Relaxed structures: Ta5Te2

In Ta5Te2, every Ta atom was replaced by V, Nb or Sb. Each began in the structure of Ta5Te2, and the atoms and the lattice relaxed within its symmetry.

Ta5Te2 (I4/mmm), relaxed in rev-vdW-DF2 (VASP):
{"group": "I4/mmm", "cell": {"a": 3.433, "c": 25.133}, "sites": [["Ta", "2a", 0, 0, 0], ["Ta", "4e", 0, 0, 0.1228], ["Ta", "4e", 0, 0, 0.4375], ["Te", "4e", 0, 0, 0.3138]]}

Ta5Te2 (I4/mmm), relaxed in LDA (SIESTA):
{"group": "I4/mmm", "cell": {"a": 3.383, "c": 24.608}, "sites": [["Ta", "2a", 0, 0, 0], ["Ta", "4e", 0, 0, 0.1234], ["Ta", "4e", 0, 0, 0.4371], ["Te", "4e", 0, 0, 0.3112]]}

V5Te2 (I4/mmm), relaxed in rev-vdW-DF2 (VASP):
{"group": "I4/mmm", "cell": {"a": 3.197, "c": 23.718}, "sites": [["Te", "4e", 0, 0, 0.3194], ["V", "2a", 0, 0, 0], ["V", "4e", 0, 0, 0.1139], ["V", "4e", 0, 0, 0.4414]]}

Nb5Te2 (I4/mmm), relaxed in r2SCAN+D3(BJ) (VASP):
{"group": "I4/mmm", "cell": {"a": 3.441, "c": 24.633}, "sites": [["Nb", "2a", 0, 0, 0], ["Nb", "4e", 0, 0, 0.1264], ["Nb", "4e", 0, 0, 0.4364], ["Te", "4e", 0, 0, 0.3133]]}

Nb5Te2 (I4/mmm), relaxed in rev-vdW-DF2 (VASP):
{"group": "I4/mmm", "cell": {"a": 3.439, "c": 24.792}, "sites": [["Nb", "2a", 0, 0, 0], ["Nb", "4e", 0, 0, 0.1256], ["Nb", "4e", 0, 0, 0.4366], ["Te", "4e", 0, 0, 0.313]]}

Sb5Te2 (I4/mmm), unstable to distortion according to a learned potential, relaxed in rev-vdW-DF2 (VASP):
{"group": "I4/mmm", "cell": {"a": 3.905, "c": 27.735}, "sites": [["Sb", "2a", 0, 0, 0], ["Sb", "4e", 0, 0, 0.1477], ["Sb", "4e", 0, 0, 0.4435], ["Te", "4e", 0, 0, 0.3048]]}

Sb5Te2 (I4/mmm), unstable to distortion according to a learned potential, relaxed in LDA (SIESTA):
{"group": "I4/mmm", "cell": {"a": 3.776, "c": 26.405}, "sites": [["Sb", "2a", 0, 0, 0], ["Sb", "4e", 0, 0, 0.1433], ["Sb", "4e", 0, 0, 0.4316], ["Te", "4e", 0, 0, 0.293]]}

V5Te2 (I4/mmm), held on the lattice of Ta5Te2, relaxed in r2SCAN+D3(BJ) (VASP):
{"group": "I4/mmm", "cell": {"a": 3.434, "c": 24.883}, "sites": [["Te", "4e", 0, 0, 0.3394], ["V", "2a", 0, 0, 0], ["V", "4e", 0, 0, 0.1022], ["V", "4e", 0, 0, 0.4503]]}

V5Te2 (I4/mmm), held on the lattice of Ta5Te2, relaxed in rev-vdW-DF2 (VASP):
{"group": "I4/mmm", "cell": {"a": 3.433, "c": 25.129}, "sites": [["Te", "4e", 0, 0, 0.3405], ["V", "2a", 0, 0, 0], ["V", "4e", 0, 0, 0.1003], ["V", "4e", 0, 0, 0.4508]]}
